Relaxed surfaces of GaVO4 (C2/m)

Miller indices refer to the conventional cell with roughly a = 12.2 Å, b = 3.7 Å, c = 6.5 Å, beta = 107.5°. A slab's termination, or an adsorbate's site, needn't be the most stable one. Unless it was free, the lattice is the bulk crystal's, which may come from another functional.

A (001) slab (4 Ga, 16 O and 4 V atoms), relaxed in r2SCAN:
24
Lattice="3.6154 0 0 -1.8077 6.0141 0 0 0 25.1597" pbc="T T F"
O 0 0.138 7.204
O 0 3.757 7.277
O 1.808 2.169 7.47
Ga 1.808 4.253 7.58
V 0 1.73 7.796
O 0 1.625 9.437
O 1.808 4.395 9.492
V 1.808 4.294 11.134
Ga 0 1.787 11.367
O 0 3.862 11.364
O 1.808 2.246 11.627
O 1.808 5.914 11.662
O 0 1.791 13.532
O 1.808 4.136 13.498
O 1.808 0.175 13.796
Ga 1.808 2.25 13.793
V 1.808 5.757 14.026
O 1.808 2.411 15.723
O 1.808 5.656 15.667
V 1.808 2.307 17.364
Ga 1.808 5.798 17.58
O 0 1.868 17.689
O 1.808 0.28 17.883
O 1.808 3.898 17.956

A (110) slab (6 Ga, 24 O and 6 V atoms), relaxed in r2SCAN:
36
Lattice="6.2799 0 0 -1.8939 6.2684 0 0 0 24.0162" pbc="T T F"
O 0.979 4.638 7.248
O 4.792 0.308 7.787
O 2.787 2.296 7.925
O 4.522 4.005 8.048
Ga 2.8 4.694 8.032
V 4.468 1.86 8.431
O -0.05 2.468 8.55
V -0.032 4.527 8.585
O -0.432 6.128 8.968
Ga 1.507 1.707 9.149
O 1.744 4.34 9.494
O 4.11 1.588 10.01
O -0.322 4.05 10.689
O 1.682 1.98 11.018
Ga 1.604 4.095 11.343
O 3.452 3.757 11.646
O 1.735 5.989 11.782
V 3.578 1.365 11.897
V -1.273 4.275 12.119
O -1.325 5.919 12.234
O 5.133 1.882 12.37
Ga 0.7 1.544 12.674
O 0.623 3.659 12.998
O 2.626 1.589 13.327
O 4.475 4.051 14.007
O 0.561 1.3 14.523
Ga 0.798 3.932 14.867
O 0.842 5.779 15.049
V 2.337 1.113 15.431
O 2.355 3.171 15.467
V 4.117 3.779 15.586
Ga 5.785 0.946 15.984
O 4.062 1.634 15.968
O -0.483 3.344 16.091
O 3.793 5.331 16.23
O 1.325 1.002 16.768

A (40-1) slab (8 Ga, 32 O and 8 V atoms), relaxed in r2SCAN:
48
Lattice="3.6154 0 0 1.8077 12.6536 0 0 0 25.5147" pbc="T T F"
O 1.808 4.338 7.309
O 3.615 2.208 7.468
V 3.615 4.577 7.782
O 3.615 6.269 7.767
O 1.808 8.593 7.872
O 1.808 12.195 7.913
Ga 3.615 8.053 8.353
Ga 1.808 10.428 8.472
V 3.615 1.101 8.631
O 3.615 10.156 8.839
O 1.808 1.133 9.182
O 3.615 4.172 9.376
O 3.615 7.882 10.246
O 1.808 10.176 10.467
O 3.615 1.602 10.718
V 3.615 10.338 10.918
Ga 1.808 1.247 11.177
Ga 3.615 3.69 11.212
O 3.615 11.932 11.279
O 1.808 3.323 11.559
O 3.615 5.602 11.603
V 3.615 7.222 11.817
O 1.808 7.426 12.276
O 3.615 9.486 12.388
O 1.808 1.21 13.127
O 3.615 3.271 13.238
V 1.808 3.474 13.698
O 1.808 5.095 13.911
O 3.615 7.374 13.956
O 3.615 11.418 14.236
Ga 1.808 7.006 14.303
Ga 3.615 9.45 14.338
V 1.808 0.359 14.597
O 1.808 9.094 14.796
O 3.615 0.52 15.047
O 1.808 2.815 15.269
O 1.808 6.525 16.139
O 3.615 9.563 16.333
O 1.808 0.541 16.675
V 1.808 9.595 16.884
Ga 3.615 0.268 17.043
Ga 1.808 2.644 17.162
O 3.615 2.103 17.643
O 1.808 11.155 17.602
O 1.808 4.427 17.748
V 1.808 6.119 17.732
O 1.808 8.488 18.047
O 3.615 6.358 18.206

A (100) slab (4 Ga, 16 O and 4 V atoms), relaxed in r2SCAN:
24
Lattice="3.6154 0 0 0 6.5482 0 0 0 27.1451" pbc="T T F"
O 0 2.345 7.525
O 0 0.095 8.949
V 0 1.825 8.998
O 1.808 2.073 9.543
Ga 0 5.363 10.244
O 0 3.38 10.57
O 1.808 5.232 10.696
Ga 1.808 3.124 11.185
O 1.808 1.388 12.143
O 0 6.002 12.149
V 1.808 6.334 12.505
O 1.808 3.938 12.945
O 1.808 6.243 14.2
V 1.808 3.846 14.64
O 1.808 2.245 15.002
O 0 4.178 14.997
Ga 1.808 0.508 15.96
O 1.808 4.948 16.449
O 0 0.253 16.575
Ga 0 4.818 16.901
O 1.808 1.56 17.602
V 0 1.807 18.147
O 0 3.538 18.196
O 0 1.288 19.62

A (11-1) slab (8 Ga, 32 O and 8 V atoms), relaxed in r2SCAN:
48
Lattice="6.2799 0 0 -2.9346 6.8803 0 0 0 27.7807" pbc="T T F"
O 2.026 3.05 7.564
O -1.146 3.188 7.764
V 3.564 2.611 8.29
O 3.721 0.925 8.513
Ga 0.486 3.113 8.63
O -1.252 6.031 9.025
O 0.539 1.482 9.528
Ga 0.653 6.292 9.579
O 3.31 3.336 9.761
O 2.5 6.077 10.007
O 0.664 4.346 10.083
V -2.201 6.825 10.163
O -0.309 6.773 11.126
V 2.641 4.232 11.297
O 4.162 4.934 11.588
O 0.444 0.699 12.043
Ga -0.274 4.825 11.989
O 2.598 2.762 12.059
O 1.574 5.118 12.421
Ga 2.541 0.952 12.683
O -0.427 3.073 12.747
O 4.314 0.935 13.314
V -0.345 1.518 13.336
O -0.412 5.909 13.589
O 1.488 1.371 14.192
V 1.421 5.761 14.445
O 3.043 6.344 14.467
O 1.503 4.206 15.034
Ga -1.465 6.328 15.098
O -0.498 2.162 15.36
O -1.521 4.517 15.722
O 0.632 6.581 15.738
Ga 1.351 2.455 15.791
O 3.195 2.345 16.192
V 4.715 3.047 16.483
O 1.385 0.507 16.654
V 3.277 0.455 17.618
O 0.412 2.933 17.698
O 4.856 1.202 17.773
O 4.047 3.943 18.02
Ga 0.423 0.987 18.202
O 0.538 5.798 18.252
O 2.328 1.249 18.755
Ga 0.591 4.166 19.151
O -2.645 6.354 19.268
V 3.792 4.668 19.491
O 2.223 4.092 20.016
O -0.949 4.229 20.217

A (010) slab (12 Ga, 48 O and 12 V atoms), relaxed in r2SCAN:
72
Lattice="6.5482 0 0 -2.9156 11.4666 0 0 0 23.5985" pbc="T T F"
O 4.251 0.651 6.97
O -0.618 10.815 6.97
O 0.627 1.489 7.053
O 3.006 9.977 7.053
O -0.69 3.957 7.212
O 4.323 7.509 7.212
Ga 5.384 2.075 7.375
O 3.11 2.746 7.42
O 0.522 8.721 7.42
Ga -1.752 9.391 7.375
V 2.24 1.165 7.509
V 1.393 10.302 7.509
V -0.411 4.501 8.805
V 4.043 6.966 8.805
O 4.04 5.158 8.884
O -0.407 6.309 8.884
O 1.222 4.195 9.041
O 2.41 7.271 9.041
O 5.262 2.653 9.126
Ga 3.016 3.645 9.055
Ga 0.616 7.822 9.055
O -1.629 8.813 9.126
O 2.235 1.036 9.155
O 1.398 10.431 9.155
O 3.177 2.868 10.781
O -0.705 4.23 10.819
O 4.337 7.236 10.819
O 0.455 8.599 10.781
Ga 5.276 2.281 10.95
Ga -1.643 9.185 10.95
O 4.426 0.606 11.143
V 2.093 1.098 11.136
O 0.509 1.541 11.076
O 3.124 9.926 11.076
V 1.54 10.369 11.136
O -0.793 10.861 11.143
O 1.307 4.193 12.523
V -0.277 4.635 12.462
O 3.939 5.128 12.455
O -0.306 6.339 12.455
V 3.909 6.831 12.462
O 2.325 7.274 12.523
Ga 3.088 3.452 12.649
Ga 0.544 8.014 12.649
O 2.521 1.503 12.779
O 5.187 2.865 12.818
O -1.555 8.601 12.818
O 1.112 9.963 12.779
O -0.419 4.697 14.443
O 4.051 6.769 14.443
Ga 5.348 2.088 14.543
O 3.103 3.08 14.472
O 0.53 8.386 14.472
Ga -1.716 9.378 14.543
O 0.594 1.538 14.557
O 3.039 9.929 14.557
O 4.324 0.576 14.714
O -0.692 10.891 14.714
V 2.227 1.233 14.794
V 1.406 10.234 14.794
V -0.423 4.569 16.089
V 4.056 6.898 16.089
O 5.254 2.988 16.179
Ga 2.98 3.658 16.224
Ga 0.652 7.808 16.224
O -1.621 8.479 16.179
O 2.506 1.776 16.387
O 1.126 9.691 16.387
O 1.189 4.244 16.546
O 2.443 7.223 16.546
O 4.114 5.082 16.629
O -0.481 6.384 16.629

A (30-1) slab (12 Ga, 48 O and 12 V atoms), relaxed in r2SCAN:
72
Lattice="3.6154 0 0 0 19.6944 0 0 0 27.4533" pbc="T T F"
O 0 6.132 7.156
V 1.808 6.351 7.734
O 1.808 7.955 8.149
O 0 10.229 8.453
Ga 1.808 9.695 8.917
O 0 16.463 8.875
O 1.808 5.466 9.108
O 0 13.797 9.068
O 1.808 18.515 9.105
Ga 0 11.97 9.329
O 1.808 11.633 9.595
V 0 18.659 9.614
O 0 0.619 9.904
V 0 15.265 9.947
O 1.808 2.844 10.323
O 1.808 15.259 10.5
Ga 0 2.322 10.712
O 1.808 9.226 10.746
Ga 1.808 4.702 10.933
O 0 17.973 11.118
O 0 11.35 11.231
O 0 4.428 11.319
O 1.808 6.658 11.511
V 1.808 11.434 11.72
V 1.808 8.171 12.109
O 0 15.369 12.114
O 1.808 12.996 12.226
Ga 1.808 14.938 12.474
O 0 1.998 12.582
O 0 8.312 12.585
Ga 0 17.354 12.901
O 1.808 4.136 12.972
O 1.808 10.457 13.085
O 1.808 16.958 13.243
V 0 4.263 13.437
O 0 19.2 13.507
O 0 5.818 13.946
V 0 1.061 14.017
O 1.808 8.061 14.21
O 1.808 14.561 14.369
O 1.808 1.188 14.482
Ga 0 7.664 14.552
O 0 3.326 14.871
O 0 16.707 14.868
Ga 1.808 10.08 14.979
O 1.808 12.023 15.227
O 0 9.65 15.339
V 1.808 16.847 15.344
V 1.808 13.584 15.734
O 1.808 18.36 15.942
O 0 0.896 16.134
O 0 13.668 16.222
O 0 7.046 16.335
Ga 1.808 0.622 16.52
Ga 0 3.001 16.741
O 1.808 15.792 16.708
O 1.808 9.76 16.953
O 1.808 2.48 17.131
O 0 4.705 17.55
V 0 9.753 17.506
V 0 6.359 17.839
O 1.808 13.385 17.859
Ga 0 13.049 18.125
O 1.808 6.504 18.349
O 1.808 19.553 18.346
O 0 11.222 18.385
Ga 1.808 15.324 18.537
O 0 8.556 18.579
O 0 14.79 19
O 1.808 17.063 19.304
V 1.808 18.668 19.719
O 0 18.887 20.297

A (101) slab (10 Ga, 40 O and 10 V atoms), relaxed in r2SCAN:
60
Lattice="3.6154 0 0 0 15.334 0 0 0 30.6972" pbc="T T F"
O 0 1.8 7.185
V 0 2.416 8.621
O 0 4.515 8.82
O 1.808 2.899 8.864
Ga 1.808 4.799 9.274
O 1.808 6.692 9.66
O 0 1.08 9.785
O 0 8.336 10.812
V 1.808 7.818 10.901
O 1.808 4.291 11.183
O 1.808 9.856 11.254
Ga 0 1.105 11.577
Ga 0 10.114 11.734
O 1.808 1.242 12.078
O 0 11.979 12.216
O 1.808 6.994 12.332
O 0 2.862 12.471
V 1.808 3.364 12.513
O 1.808 13.657 13.31
V 0 13.143 13.412
O 0 15.253 13.387
O 0 9.509 13.549
O 1.808 4.528 13.743
Ga 1.808 0.29 13.916
Ga 1.808 6.399 14.154
O 1.808 2.112 14.539
O 0 6.678 14.565
O 0 12.434 14.903
O 1.808 8.27 15.024
V 0 8.751 15.009
V 1.808 3.381 15.688
O 0 3.861 15.674
O 1.808 15.032 15.794
O 1.808 5.454 16.132
O 0 10.02 16.158
Ga 0 5.733 16.543
Ga 0 11.842 16.781
O 0 7.604 16.954
O 1.808 2.623 17.148
O 1.808 12.213 17.311
V 1.808 14.323 17.285
O 0 13.809 17.387
V 0 8.768 18.184
O 1.808 9.27 18.226
O 0 5.138 18.366
O 1.808 0.153 18.481
O 0 10.89 18.619
Ga 1.808 2.018 18.964
Ga 1.808 11.027 19.12
O 0 2.276 19.443
O 0 7.841 19.515
V 0 4.314 19.797
O 1.808 3.796 19.885
O 1.808 11.052 20.912
O 0 5.44 21.037
Ga 0 7.332 21.424
O 0 9.233 21.834
O 1.808 7.617 21.878
V 1.808 9.716 22.076
O 1.808 10.332 23.512
